Relaxed structures from a DFT study of Co substituting for Si at the coincidence interface of Si-terminated CoSi2(111) with Ti(0001)

They can include metastable forms and reference structures, such as a clean host or a free molecule. Learned potentials proposed many of the starting structures, and made any amorphous part.

A periodic cell (Co36Si69Ti48, net moment 12.5 μB), relaxed in r2SCAN with the first 33 atoms held:
153
Lattice="9.3964 3.255 0 -7.5171 6.51 0 0 0 24.5495" pbc="T T T"
Ti -2.582 3.976 19.993
Ti -0.262 5.551 19.993
Ti -2.786 6.772 19.993
Ti 3.938 2.813 20.149
Ti 2.344 4.962 20.149
Ti 5.002 5.268 20.149
Ti 0.181 2.94 20.342
Ti -5.064 4.898 20.342
Ti -0.746 8.461 20.342
Ti 1.876 1.006 20.948
Ti 7.598 4.386 20.948
Ti 1.81 7.652 20.948
Si 1.96 3.298 22.224
Si 5.571 3.313 22.224
Si 3.753 6.433 22.224
Si 0.003 0.008 22.316
Si -1.723 3.297 22.284
Si -3.803 6.368 22.284
Si -0.104 6.634 22.284
Co 3.776 2.086 22.809
Co -1.877 5.433 22.825
Co 1.795 5.466 22.809
Co 5.712 5.491 22.809
Co 0.103 2.148 22.915
Co -5.711 5.361 22.915
Co -0.022 8.79 22.915
Si -3.765 4.341 23.73
Si 0.013 4.343 23.73
Si 3.761 4.348 23.66
Si -1.878 7.614 23.73
Si 1.922 1.044 23.759
Si 7.541 4.407 23.759
Si 1.82 7.592 23.759
Si 3.768 2.167 0.639
Si -1.876 5.432 0.643
Si 1.871 5.433 0.639
Si 5.648 5.442 0.639
Si 0.027 2.181 0.687
Si -5.643 5.411 0.688
Si -0.011 8.706 0.687
Co -3.75 4.345 1.441
Co 3.762 4.347 1.372
Co 0.002 4.354 1.442
Co -1.881 7.598 1.442
Co 1.904 1.085 1.452
Co 7.516 4.369 1.452
Co 1.865 7.587 1.453
Si 0.003 0.007 2.212
Si -1.874 3.274 2.222
Si 1.89 3.266 2.203
Si 5.634 3.267 2.203
Si -3.746 6.508 2.222
Si -0.009 6.513 2.222
Si 3.761 6.508 2.203
Si 1.89 1.089 3.749
Si -3.753 4.343 3.745
Si 3.762 4.349 3.708
Si 0.007 4.353 3.746
Si 7.521 4.358 3.749
Si -1.882 7.605 3.746
Si 1.874 7.6 3.75
Co 0.004 0.008 4.503
Co -1.868 3.272 4.522
Co 1.887 3.262 4.502
Co 5.639 3.266 4.502
Co -3.752 6.505 4.521
Co -0.009 6.52 4.522
Co 3.759 6.514 4.502
Si 0.009 2.174 5.276
Si 3.765 2.174 5.268
Si -5.641 5.428 5.276
Si -1.877 5.431 5.314
Si 1.879 5.43 5.268
Si 5.641 5.435 5.268
Si 0.002 8.694 5.275
Si 0.003 0.008 6.801
Si -1.874 3.269 6.809
Si 1.88 3.261 6.803
Si 5.642 3.263 6.803
Si -3.753 6.513 6.807
Si -0.004 6.518 6.809
Si 3.761 6.519 6.803
Co -0.001 2.176 7.576
Co 3.763 2.164 7.574
Co -5.635 5.436 7.576
Co -1.877 5.433 7.634
Co 1.868 5.437 7.574
Co 5.651 5.441 7.575
Co 0.006 8.686 7.576
Si 3.761 4.347 8.274
Si 1.872 1.097 8.36
Si 0.001 4.331 8.381
Si 7.519 4.336 8.361
Si -3.77 4.355 8.381
Si -1.863 7.61 8.38
Si 1.891 7.607 8.361
Si -0.015 2.141 9.833
Si 3.775 2.171 9.829
Si 1.869 5.423 9.83
Si 5.638 5.448 9.831
Si -5.658 5.464 9.832
Si 0.042 8.691 9.832
Co -1.877 5.432 9.895
Co 3.76 4.347 10.565
Co 1.858 1.119 10.71
Co -0.074 4.264 10.74
Co 7.507 4.312 10.711
Co -3.789 4.454 10.741
Co -1.769 7.577 10.739
Co 1.917 7.609 10.711
Si 1.915 3.315 11.307
Si 5.575 3.265 11.307
Si 3.79 6.46 11.308
Si 0.002 0.007 11.413
Si -2.092 3.21 11.384
Si 0.155 6.357 11.38
Si -3.694 6.73 11.381
Ti -0.124 2.351 12.6
Ti -5.42 5.454 12.597
Ti -0.088 8.49 12.596
Ti -1.877 5.433 12.721
Ti 3.761 4.347 13.18
Ti 2.296 1.643 13.326
Ti 6.832 4.429 13.325
Ti 2.15 6.968 13.327
Ti 4.923 1.759 13.436
Ti 0.938 4.634 13.434
Ti 5.422 6.648 13.437
Ti 0.002 0.001 14.098
Ti -1.847 3.827 15.201
Ti -3.281 6.215 15.202
Ti -0.496 6.263 15.198
Ti 6.56 2.326 15.457
Ti 0.61 2.937 15.458
Ti 4.116 7.787 15.46
Ti 3.284 2.833 15.553
Ti 5.313 4.695 15.556
Ti 2.685 5.523 15.552
Ti 1.634 0.626 16.015
Ti 8.049 4.372 16.011
Ti 1.6 8.058 16.022
Ti -3.718 3.335 17.445
Ti 0.864 4.887 17.444
Ti -2.774 8.082 17.446
Ti -1.873 5.435 17.636
Ti 3.758 4.348 17.901
Ti -1.07 2.722 18.004
Ti -4.628 6.091 18.003
Ti 0.07 7.489 18.004
Ti 1.89 2.25 18.178
Ti 6.515 3.777 18.175
Ti 2.883 7.019 18.174
Ti 0.001 0.01 18.859

A periodic cell (Co36Si69Ti48, net moment 0.9 μB), relaxed in r2SCAN with the first 33 atoms held:
153
Lattice="9.3964 3.255 0 -7.5171 6.51 0 0 0 24.5495" pbc="T T T"
Ti -2.582 3.976 19.993
Ti -0.262 5.551 19.993
Ti -2.786 6.772 19.993
Ti 3.938 2.813 20.149
Ti 2.344 4.962 20.149
Ti 5.002 5.268 20.149
Ti 0.181 2.94 20.342
Ti -5.064 4.898 20.342
Ti -0.746 8.461 20.342
Ti 1.876 1.006 20.948
Ti 7.598 4.386 20.948
Ti 1.81 7.652 20.948
Si 1.96 3.298 22.224
Si 5.571 3.313 22.224
Si 3.753 6.433 22.224
Si 0.003 0.008 22.316
Si -1.723 3.297 22.284
Si -3.803 6.368 22.284
Si -0.104 6.634 22.284
Co 3.776 2.086 22.809
Co -1.877 5.433 22.825
Co 1.795 5.466 22.809
Co 5.712 5.491 22.809
Co 0.103 2.148 22.915
Co -5.711 5.361 22.915
Co -0.022 8.79 22.915
Si -3.765 4.341 23.73
Si 0.013 4.343 23.73
Si 3.761 4.348 23.66
Si -1.878 7.614 23.73
Si 1.922 1.044 23.759
Si 7.541 4.407 23.759
Si 1.82 7.592 23.759
Si 3.768 2.167 0.64
Si -1.876 5.432 0.642
Si 1.871 5.433 0.64
Si 5.648 5.443 0.641
Si 0.027 2.182 0.688
Si -5.643 5.41 0.688
Si -0.011 8.706 0.688
Co -3.749 4.345 1.442
Co 3.762 4.347 1.374
Co 0.002 4.354 1.442
Co -1.881 7.598 1.443
Co 1.904 1.085 1.455
Co 7.516 4.369 1.455
Co 1.866 7.587 1.456
Si 0.003 0.007 2.214
Si -1.873 3.275 2.223
Si 1.889 3.265 2.208
Si 5.634 3.266 2.208
Si -3.746 6.507 2.223
Si -0.01 6.512 2.224
Si 3.761 6.508 2.208
Si -3.755 4.343 3.748
Si 3.761 4.348 3.711
Si 0.007 4.351 3.748
Si -1.881 7.605 3.748
Si 1.884 1.089 3.754
Si 7.523 4.352 3.754
Si 1.876 7.604 3.754
Co 0.003 0.007 4.511
Co -1.87 3.263 4.522
Co 1.888 3.26 4.507
Co 5.639 3.268 4.508
Co -3.758 6.51 4.521
Co -0.002 6.522 4.522
Co 3.756 6.513 4.508
Si 0.008 2.175 5.287
Si 3.765 2.174 5.274
Si -5.639 5.427 5.287
Si -1.877 5.431 5.286
Si 1.878 5.426 5.275
Si 5.639 5.435 5.275
Si 0.001 8.691 5.287
Si 0.002 0.008 6.805
Si 1.884 3.245 6.81
Si -1.869 3.268 6.817
Si 5.653 3.274 6.811
Si -3.757 6.508 6.816
Si -0.008 6.522 6.817
Si 3.743 6.523 6.81
Co 0 2.167 7.596
Co 3.785 2.159 7.58
Co -5.645 5.437 7.596
Co -1.879 5.432 7.593
Co 1.853 5.418 7.58
Co 5.642 5.462 7.581
Co 0.012 8.691 7.596
Si 3.759 4.346 8.273
Si 1.891 1.103 8.378
Si -0.018 4.32 8.398
Si 7.503 4.349 8.378
Si -3.771 4.375 8.399
Si -1.846 7.598 8.398
Si 1.885 7.585 8.379
Si 3.785 2.162 9.839
Si 1.856 5.417 9.838
Si 5.639 5.459 9.839
Si -0.015 2.107 9.862
Si -1.878 5.431 9.851
Si -5.688 5.479 9.863
Si 0.069 8.706 9.863
Co 3.76 4.346 10.559
Co 1.888 1.133 10.732
Co 7.478 4.33 10.733
Co 1.914 7.573 10.733
Co -0.088 4.262 10.753
Co -3.784 4.465 10.753
Co -1.761 7.565 10.754
Si 1.923 3.32 11.31
Si 5.566 3.268 11.312
Si 3.79 6.449 11.311
Si -2.103 3.222 11.378
Si 0.147 6.34 11.377
Si -3.679 6.73 11.378
Co 0.001 0.005 11.576
Ti -0.141 2.373 12.567
Ti -5.394 5.456 12.569
Ti -0.098 8.463 12.567
Ti -1.877 5.431 12.715
Ti 3.76 4.345 13.178
Ti 2.268 1.635 13.336
Ti 6.855 4.408 13.337
Ti 2.158 6.994 13.337
Ti 4.922 1.766 13.438
Ti 0.947 4.627 13.436
Ti 5.413 6.64 13.437
Ti 0.001 0.005 14.013
Ti -1.859 3.82 15.187
Ti -3.279 6.219 15.186
Ti -0.491 6.249 15.185
Ti 6.572 2.315 15.439
Ti 0.596 2.923 15.437
Ti 4.113 7.794 15.438
Ti 3.274 2.832 15.542
Ti 5.312 4.681 15.54
Ti 2.692 5.522 15.541
Ti 1.618 0.62 16.018
Ti 8.058 4.35 16.02
Ti 1.608 8.067 16.022
Ti -3.726 3.329 17.427
Ti 0.864 4.876 17.426
Ti -2.774 8.078 17.429
Ti -1.877 5.43 17.631
Ti 3.76 4.344 17.891
Ti -1.069 2.715 18.002
Ti -4.633 6.08 17.995
Ti 0.068 7.49 18.001
Ti 1.891 2.254 18.176
Ti 6.501 3.765 18.171
Ti 2.889 7.008 18.174
Ti -0.004 0.008 18.88

A periodic cell (Co36Si69Ti48, net moment 7.5 μB), relaxed in r2SCAN with the first 33 atoms held:
153
Lattice="9.3964 3.255 0 -7.5171 6.51 0 0 0 24.5495" pbc="T T T"
Ti -2.582 3.976 19.993
Ti -0.262 5.551 19.993
Ti -2.786 6.772 19.993
Ti 3.938 2.813 20.149
Ti 2.344 4.962 20.149
Ti 5.002 5.268 20.149
Ti 0.181 2.94 20.342
Ti -5.064 4.898 20.342
Ti -0.746 8.461 20.342
Ti 1.876 1.006 20.948
Ti 7.598 4.386 20.948
Ti 1.81 7.652 20.948
Si 1.96 3.298 22.224
Si 5.571 3.313 22.224
Si 3.753 6.433 22.224
Si 0.003 0.008 22.316
Si -1.723 3.297 22.284
Si -3.803 6.368 22.284
Si -0.104 6.634 22.284
Co 3.776 2.086 22.809
Co -1.877 5.433 22.825
Co 1.795 5.466 22.809
Co 5.712 5.491 22.809
Co 0.103 2.148 22.915
Co -5.711 5.361 22.915
Co -0.022 8.79 22.915
Si -3.765 4.341 23.73
Si 0.013 4.343 23.73
Si 3.761 4.348 23.66
Si -1.878 7.614 23.73
Si 1.922 1.044 23.759
Si 7.541 4.407 23.759
Si 1.82 7.592 23.759
Si 3.767 2.167 0.638
Si -1.877 5.433 0.639
Si 1.869 5.433 0.638
Si 5.647 5.442 0.639
Si 0.026 2.181 0.688
Si -5.644 5.41 0.685
Si -0.011 8.706 0.685
Co -3.751 4.345 1.439
Co 3.76 4.347 1.37
Co 0 4.354 1.439
Co -1.882 7.599 1.439
Co 1.903 1.086 1.451
Co 7.516 4.368 1.452
Co 1.865 7.586 1.451
Si 0.002 0.005 2.211
Si -1.876 3.275 2.218
Si 1.888 3.266 2.203
Si 5.632 3.266 2.2
Si -3.746 6.508 2.216
Si -0.011 6.512 2.215
Si 3.76 6.508 2.199
Si 1.883 1.092 3.748
Si -3.752 4.343 3.742
Si 0.003 4.349 3.742
Si 3.758 4.346 3.705
Si 7.524 4.352 3.749
Si -1.883 7.607 3.741
Si 1.875 7.605 3.747
Co 0.005 0.011 4.507
Co -1.867 3.259 4.517
Co 1.88 3.26 4.502
Co 5.639 3.271 4.498
Co -3.761 6.512 4.511
Co -0.005 6.519 4.509
Co 3.757 6.512 4.493
Si 0.006 2.174 5.301
Si 3.763 2.177 5.26
Si -5.638 5.424 5.273
Si -1.88 5.43 5.276
Si 1.877 5.432 5.262
Si 5.636 5.436 5.27
Si 0.001 8.691 5.267
Si 0.002 0.004 6.794
Si -1.871 3.272 6.803
Si 1.883 3.255 6.797
Si 5.648 3.278 6.799
Si -3.757 6.512 6.805
Si -0.014 6.516 6.802
Si 3.749 6.518 6.794
Co -0.001 2.17 7.612
Co 3.777 2.168 7.562
Co -5.635 5.428 7.575
Co -1.886 5.432 7.584
Co 1.854 5.429 7.565
Co 5.645 5.461 7.577
Co 0.004 8.684 7.566
Si 3.76 4.356 8.258
Si 1.885 1.091 8.358
Si -0.018 4.334 8.387
Si 7.503 4.343 8.369
Si -3.763 4.369 8.392
Si -1.863 7.595 8.368
Si 1.888 7.596 8.354
Si 3.78 2.168 9.816
Si -5.636 5.447 9.827
Si -1.89 5.437 9.845
Si 1.856 5.43 9.819
Si 5.631 5.475 9.843
Si 0.032 8.679 9.805
Co -0.039 2.151 9.888
Co 3.733 4.356 10.538
Co 1.864 1.107 10.696
Co -0.089 4.283 10.747
Co 7.479 4.306 10.716
Co -1.783 7.576 10.729
Co 1.915 7.612 10.705
Co -3.767 4.457 10.774
Si 1.889 3.299 11.283
Si 5.531 3.288 11.279
Si 0.14 6.363 11.336
Si 3.786 6.457 11.322
Si -0.014 0.016 11.418
Si -2.052 3.202 11.423
Si -3.704 6.739 11.38
Ti -0.137 8.502 12.485
Ti -5.447 5.466 12.569
Ti -0.107 2.254 12.72
Ti -1.877 5.487 12.713
Ti 3.733 4.398 13.179
Ti 2.361 1.644 13.288
Ti 6.768 4.397 13.3
Ti 2.096 6.977 13.313
Ti -3.921 3.409 13.445
Ti 0.915 4.656 13.374
Ti 4.946 1.82 13.452
Ti 1.824 9.484 14.171
Ti -0.338 6.372 15.137
Ti -1.751 3.937 15.166
Ti -3.15 6.295 15.242
Ti -5.232 4.634 15.426
Ti 6.632 2.424 15.452
Ti 3.31 2.939 15.522
Ti 0.684 3.01 15.459
Ti 2.605 5.694 15.541
Ti 5.271 4.782 15.592
Ti -1.385 1.305 15.837
Ti 1.771 0.71 15.868
Ti 1.732 8.508 16.465
Ti -3.639 3.414 17.418
Ti -2.751 8.133 17.444
Ti 0.929 4.867 17.47
Ti -1.78 5.405 17.64
Ti 3.702 4.316 17.877
Ti -1.05 2.701 18.019
Ti -4.642 6.046 17.975
Ti 0.099 7.456 18.013
Ti 6.578 3.756 18.141
Ti 1.909 2.185 18.198
Ti 2.981 6.937 18.152
Ti -0.01 0.022 19.001

A periodic cell (Co36Si69Ti48, net moment 5.6 μB), relaxed in r2SCAN with the first 33 atoms held:
153
Lattice="9.3964 3.255 0 -7.5171 6.51 0 0 0 24.5495" pbc="T T T"
Ti -2.582 3.976 19.993
Ti -0.262 5.551 19.993
Ti -2.786 6.772 19.993
Ti 3.938 2.813 20.149
Ti 2.344 4.962 20.149
Ti 5.002 5.268 20.149
Ti 0.181 2.94 20.342
Ti -5.064 4.898 20.342
Ti -0.746 8.461 20.342
Ti 1.876 1.006 20.948
Ti 7.598 4.386 20.948
Ti 1.81 7.652 20.948
Si 1.96 3.298 22.224
Si 5.571 3.313 22.224
Si 3.753 6.433 22.224
Si 0.003 0.008 22.316
Si -1.723 3.297 22.284
Si -3.803 6.368 22.284
Si -0.104 6.634 22.284
Co 3.776 2.086 22.809
Co -1.877 5.433 22.825
Co 1.795 5.466 22.809
Co 5.712 5.491 22.809
Co 0.103 2.148 22.915
Co -5.711 5.361 22.915
Co -0.022 8.79 22.915
Si -3.765 4.341 23.73
Si 0.013 4.343 23.73
Si 3.761 4.348 23.66
Si -1.878 7.614 23.73
Si 1.922 1.044 23.759
Si 7.541 4.407 23.759
Si 1.82 7.592 23.759
Si 3.774 2.164 0.642
Si -1.87 5.431 0.641
Si 1.876 5.431 0.639
Si 5.653 5.441 0.639
Si 0.033 2.179 0.687
Si -5.637 5.41 0.686
Si -0.005 8.704 0.686
Co -3.743 4.344 1.44
Co 3.768 4.345 1.372
Co 0.009 4.351 1.44
Co -1.873 7.596 1.44
Co 1.912 1.083 1.453
Co 7.522 4.367 1.451
Co 1.873 7.585 1.452
Si 0.011 0.005 2.21
Si -1.866 3.273 2.216
Si 1.898 3.263 2.206
Si 5.642 3.264 2.205
Si -3.736 6.506 2.222
Si 0 6.51 2.219
Si 3.769 6.505 2.2
Si 1.904 1.086 3.75
Si -3.738 4.343 3.745
Si 0.031 4.345 3.744
Si 3.778 4.342 3.708
Si 7.535 4.346 3.747
Si -1.863 7.601 3.744
Si 1.893 7.599 3.748
Co -1.85 3.259 4.508
Co 1.914 3.251 4.508
Co 5.651 3.259 4.507
Co -7.497 6.515 4.504
Co -3.737 6.513 4.521
Co 0.016 6.516 4.515
Co 3.772 6.506 4.497
Si 0.026 2.171 5.273
Si 3.786 2.168 5.305
Si -5.619 5.422 5.267
Si -1.856 5.424 5.279
Si 1.897 5.422 5.274
Si 5.66 5.432 5.259
Si 0.02 8.685 5.272
Si 1.915 3.248 6.799
Si -1.841 3.262 6.803
Si 5.676 3.256 6.802
Si -7.487 6.514 6.8
Si -3.728 6.506 6.811
Si 0.019 6.512 6.81
Si 3.776 6.505 6.798
Co 0.04 2.174 7.577
Co 3.806 2.154 7.622
Co -5.613 5.42 7.562
Co -1.849 5.426 7.582
Co 1.885 5.413 7.585
Co 5.675 5.44 7.558
Co 0.033 8.68 7.574
Si 3.793 4.337 8.28
Si 7.551 4.336 8.344
Si 1.914 1.086 8.383
Si 0.007 4.325 8.388
Si -3.732 4.352 8.35
Si -1.823 7.584 8.431
Si 1.913 7.584 8.359
Si -0.008 2.148 9.826
Si -5.635 5.442 9.797
Si -1.824 5.402 9.836
Si 1.867 5.413 9.846
Si 5.676 5.446 9.807
Si 0.101 8.654 9.834
Co 3.825 2.151 9.915
Co 3.787 4.331 10.556
Co 1.835 1.089 10.713
Co 7.548 4.3 10.682
Co -3.753 4.429 10.697
Co 1.964 7.59 10.718
Co -0.065 4.261 10.771
Co -1.645 7.511 10.774
Si 5.659 3.234 11.231
Si -3.652 6.693 11.226
Si 1.922 3.304 11.318
Si 3.829 6.406 11.279
Si -2.079 3.185 11.377
Si -7.482 6.495 11.412
Si 0.207 6.357 11.46
Ti -5.357 5.402 12.476
Ti -0.133 2.304 12.589
Ti -1.898 5.406 12.681
Ti 0.042 8.55 12.697
Ti 4.907 1.711 13.198
Ti 3.747 4.276 13.177
Ti 2.307 1.581 13.281
Ti 6.789 4.449 13.278
Ti 2.252 6.9 13.295
Ti 5.372 6.634 13.446
Ti 0.919 4.636 13.453
Ti -7.217 6.595 14.175
Ti -3.438 6.309 15.079
Ti -0.624 6.259 15.143
Ti -1.958 3.878 15.207
Ti 6.364 2.304 15.366
Ti 0.531 2.903 15.443
Ti 3.236 2.616 15.54
Ti 5.221 4.675 15.514
Ti 4.018 7.792 15.46
Ti 2.641 5.42 15.582
Ti 1.43 7.916 15.803
Ti 7.915 4.37 15.872
Ti 1.183 0.486 16.469
Ti -3.751 3.343 17.432
Ti 0.765 4.928 17.415
Ti 4.82 1.721 17.577
Ti -1.896 5.552 17.619
Ti -0.997 2.747 17.933
Ti 3.808 4.351 17.874
Ti -4.601 6.159 18.013
Ti 0.098 7.541 18.024
Ti 1.92 2.394 18.144
Ti 2.877 7.106 18.127
Ti 6.589 3.861 18.213
Ti 0.013 0.007 19.006

A periodic cell (Co36Si69Ti48, net moment 5.7 μB), relaxed in r2SCAN with the first 33 atoms held:
153
Lattice="9.3964 3.255 0 -7.5171 6.51 0 0 0 24.5495" pbc="T T T"
Ti -2.582 3.976 19.993
Ti -0.262 5.551 19.993
Ti -2.786 6.772 19.993
Ti 3.938 2.813 20.149
Ti 2.344 4.962 20.149
Ti 5.002 5.268 20.149
Ti 0.181 2.94 20.342
Ti -5.064 4.898 20.342
Ti -0.746 8.461 20.342
Ti 1.876 1.006 20.948
Ti 7.598 4.386 20.948
Ti 1.81 7.652 20.948
Si 1.96 3.298 22.224
Si 5.571 3.313 22.224
Si 3.753 6.433 22.224
Si 0.003 0.008 22.316
Si -1.723 3.297 22.284
Si -3.803 6.368 22.284
Si -0.104 6.634 22.284
Co 3.776 2.086 22.809
Co -1.877 5.433 22.825
Co 1.795 5.466 22.809
Co 5.712 5.491 22.809
Co 0.103 2.148 22.915
Co -5.711 5.361 22.915
Co -0.022 8.79 22.915
Si -3.765 4.341 23.73
Si 0.013 4.343 23.73
Si 3.761 4.348 23.66
Si -1.878 7.614 23.73
Si 1.922 1.044 23.759
Si 7.541 4.407 23.759
Si 1.82 7.592 23.759
Si 3.768 2.167 0.639
Si -1.875 5.432 0.642
Si 1.871 5.433 0.639
Si 5.649 5.442 0.639
Si 0.028 2.182 0.687
Si -5.643 5.41 0.688
Si -0.011 8.706 0.687
Co -3.749 4.344 1.441
Co 3.762 4.347 1.372
Co 0.003 4.354 1.441
Co -1.881 7.598 1.441
Co 1.904 1.085 1.452
Co 7.517 4.369 1.452
Co 1.865 7.587 1.452
Si 0.004 0.006 2.212
Si -1.874 3.274 2.222
Si 1.891 3.266 2.202
Si 5.634 3.267 2.202
Si -3.746 6.508 2.221
Si -0.009 6.513 2.222
Si 3.761 6.508 2.202
Si 1.892 1.089 3.748
Si -3.752 4.343 3.745
Si 3.763 4.349 3.707
Si 0.008 4.352 3.745
Si 7.522 4.357 3.748
Si -1.881 7.605 3.745
Si 1.875 7.6 3.749
Co 0.005 0.008 4.502
Co -1.867 3.272 4.521
Co 1.888 3.262 4.5
Co 5.64 3.266 4.5
Co -3.75 6.505 4.519
Co -0.008 6.519 4.521
Co 3.76 6.514 4.5
Si 0.01 2.173 5.274
Si 3.766 2.173 5.266
Si -5.64 5.428 5.274
Si -1.876 5.431 5.314
Si 1.88 5.43 5.267
Si 5.642 5.435 5.267
Si 0.004 8.693 5.273
Si 0.005 0.008 6.8
Si -1.872 3.268 6.808
Si 1.882 3.261 6.801
Si 5.644 3.263 6.801
Si -3.751 6.512 6.806
Si -0.003 6.518 6.808
Si 3.762 6.519 6.801
Co 0.001 2.175 7.575
Co 3.765 2.164 7.572
Co -5.633 5.435 7.574
Co -1.875 5.432 7.633
Co 1.87 5.437 7.573
Co 5.652 5.44 7.574
Co 0.008 8.686 7.573
Si 3.762 4.347 8.272
Si 1.874 1.096 8.359
Si 0.003 4.33 8.38
Si 7.521 4.337 8.36
Si -3.768 4.355 8.38
Si -1.861 7.61 8.377
Si 1.892 7.607 8.359
Si -0.012 2.14 9.831
Si 3.777 2.17 9.827
Si 1.87 5.421 9.829
Si 5.641 5.449 9.83
Si -5.656 5.463 9.829
Si 0.045 8.691 9.828
Co -1.874 5.431 9.895
Co 3.762 4.346 10.563
Co 1.86 1.116 10.709
Co -0.07 4.263 10.739
Co 7.511 4.313 10.709
Co -3.788 4.452 10.739
Co -1.766 7.579 10.735
Co 1.918 7.61 10.709
Si 1.922 3.309 11.306
Si 5.578 3.27 11.302
Si 3.786 6.457 11.308
Si 0.004 0.007 11.414
Si -2.089 3.209 11.386
Si 0.158 6.356 11.379
Si -3.691 6.731 11.38
Ti -0.114 2.349 12.597
Ti -5.419 5.447 12.587
Ti -0.09 8.495 12.586
Ti -1.873 5.436 12.723
Ti 3.762 4.348 13.186
Ti 2.303 1.634 13.333
Ti 6.837 4.433 13.325
Ti 2.145 6.972 13.337
Ti 4.927 1.757 13.424
Ti 0.938 4.638 13.42
Ti 5.43 6.649 13.428
Ti -7.508 6.503 14.111
Ti -1.84 3.829 15.19
Ti -3.276 6.222 15.191
Ti -0.483 6.268 15.187
Ti 6.571 2.33 15.438
Ti 0.618 2.937 15.441
Ti 4.119 7.79 15.443
Ti 3.298 2.825 15.546
Ti 5.315 4.704 15.548
Ti 2.678 5.52 15.545
Ti 1.607 0.625 16.045
Ti 8.06 4.364 16.022
Ti 1.619 8.095 16.066
Ti -3.698 3.336 17.435
Ti 0.866 4.891 17.435
Ti -2.764 8.077 17.437
Ti -1.868 5.431 17.63
Ti 3.766 4.349 17.89
Ti -1.048 2.724 17.993
Ti -4.632 6.076 17.997
Ti 0.071 7.495 18.004
Ti 1.905 2.261 18.176
Ti 6.512 3.779 18.171
Ti 2.901 7.004 18.17
Ti 0.005 0.005 18.891

A slab (Co36Si69Ti48, net moment 16.5 μB), relaxed in r2SCAN with the first 33 atoms held:
153
Lattice="9.3964 3.255 0 -7.5171 6.51 0 0 0 35.7" pbc="T T F"
Ti -2.58 3.977 13.349
Ti -0.26 5.552 13.349
Ti -2.784 6.773 13.349
Ti 3.94 2.814 13.506
Ti 2.346 4.963 13.506
Ti 5.004 5.27 13.506
Ti 0.183 2.941 13.698
Ti -5.062 4.899 13.698
Ti -0.744 8.462 13.698
Ti 1.878 1.007 14.305
Ti 7.6 4.387 14.305
Ti 1.812 7.653 14.305
Si -1.721 3.299 15.64
Si 1.962 3.299 15.58
Si 5.573 3.314 15.58
Si -3.801 6.369 15.64
Si 3.755 6.434 15.58
Si -0.102 6.635 15.64
Si 0.005 0.009 15.672
Co 3.778 2.088 16.165
Co -1.875 5.434 16.181
Co 1.797 5.467 16.165
Co 5.714 5.493 16.165
Co 0.105 2.149 16.272
Co -5.709 5.362 16.272
Co -0.02 8.791 16.272
Si 3.763 4.349 17.016
Si 1.924 1.046 17.115
Si -3.763 4.343 17.086
Si 0.015 4.344 17.086
Si 7.544 4.408 17.115
Si -1.876 7.615 17.086
Si 1.822 7.593 17.115
Ti 4.752 1.662 6.5
Ti 3.768 4.341 6.508
Ti 0.955 4.826 6.5
Ti -1.873 5.425 6.533
Ti 5.592 6.532 6.5
Ti 1.885 2.101 6.628
Ti -0.949 2.654 6.592
Ti 6.649 3.832 6.629
Ti -4.734 6.013 6.59
Ti 2.767 7.091 6.625
Ti 0.067 7.61 6.588
Ti 0.007 0.002 6.835
Ti -2.202 3.778 8.727
Ti 2.535 5.451 8.75
Ti -0.279 5.964 8.725
Ti -3.135 6.537 8.726
Ti 3.421 2.721 8.751
Ti 0.634 3.26 8.764
Ti -5 4.34 8.761
Ti 5.345 4.853 8.753
Ti -1.248 8.678 8.762
Ti 1.557 0.58 9.027
Ti 8.129 4.308 9.032
Ti 1.613 8.134 9.024
Ti 4.796 1.743 11.082
Ti 3.763 4.348 11.1
Ti 0.993 4.758 11.082
Ti -1.873 5.432 11.13
Ti 5.504 6.543 11.082
Ti -0.97 2.743 11.266
Ti -4.654 5.994 11.267
Ti 0.003 7.561 11.266
Ti 1.921 2.11 11.479
Ti 6.622 3.871 11.481
Ti 2.748 7.061 11.48
Ti 0.005 0.01 12.129
Si 3.771 2.167 18.547
Si -1.873 5.435 18.546
Si 1.875 5.435 18.545
Si 5.65 5.444 18.545
Si 0.031 2.18 18.591
Si -5.644 5.414 18.591
Si -0.009 8.705 18.591
Co -3.752 4.35 19.346
Co 3.765 4.348 19.283
Co 0.008 4.356 19.346
Co 1.907 1.087 19.366
Co 7.518 4.366 19.359
Co -1.877 7.598 19.352
Co 1.868 7.588 19.365
Si 0.005 0.007 20.124
Si -1.873 3.276 20.101
Si 1.893 3.267 20.118
Si 5.636 3.265 20.118
Si -3.743 6.509 20.137
Si -0.006 6.512 20.135
Si 3.763 6.51 20.116
Si -3.752 4.35 21.647
Si 3.764 4.346 21.62
Si 0.016 4.351 21.647
Si 1.895 1.089 21.663
Si 7.523 4.346 21.652
Si -1.874 7.608 21.658
Si 1.884 7.602 21.666
Co 0.006 0.014 22.425
Co -1.867 3.264 22.38
Co 1.892 3.261 22.426
Co 5.639 3.268 22.425
Co -3.748 6.514 22.443
Co 0.002 6.516 22.436
Co 3.77 6.511 22.42
Si 0.014 2.178 23.182
Si 3.767 2.176 23.187
Si -5.636 5.43 23.18
Si -1.872 5.432 23.187
Si 1.89 5.432 23.177
Si 5.644 5.431 23.179
Si 0.003 8.687 23.179
Si -1.87 3.262 24.614
Si -0.01 0.016 24.72
Si 1.892 3.248 24.724
Si 5.634 3.267 24.723
Si -3.737 6.523 24.733
Si 0.009 6.494 24.728
Si 3.788 6.527 24.719
Co -0.041 2.209 25.509
Co 3.769 2.176 25.506
Co -1.873 5.369 25.515
Co 1.936 5.433 25.484
Co -5.654 5.468 25.486
Co 5.702 5.458 25.508
Co -0.013 8.645 25.485
Si 7.527 4.253 26.195
Si -3.828 4.391 26.2
Si 0.091 4.39 26.198
Si 1.888 7.599 26.241
Si 1.869 1.11 26.276
Si 3.796 4.352 26.275
Si -1.877 7.573 26.277
Co -1.87 3.258 27.031
Si 0.07 2.144 27.815
Si 3.768 2.174 27.803
Si -5.606 5.424 27.797
Si 1.874 5.414 27.796
Si 5.59 5.393 27.813
Si -1.874 5.497 27.818
Si 0.002 8.706 27.796
Co -3.709 4.316 28.468
Co -0.033 4.325 28.464
Co 7.531 4.391 28.463
Co 1.888 7.6 28.523
Co 1.892 1.087 28.598
Co 3.765 4.343 28.598
Co -1.871 7.604 28.599
Si 5.664 3.243 29.193
Si 1.895 3.283 29.194
Si -3.774 6.509 29.197
Si 0.046 6.527 29.154
Si 3.738 6.543 29.155
Si 1.88 9.731 29.154
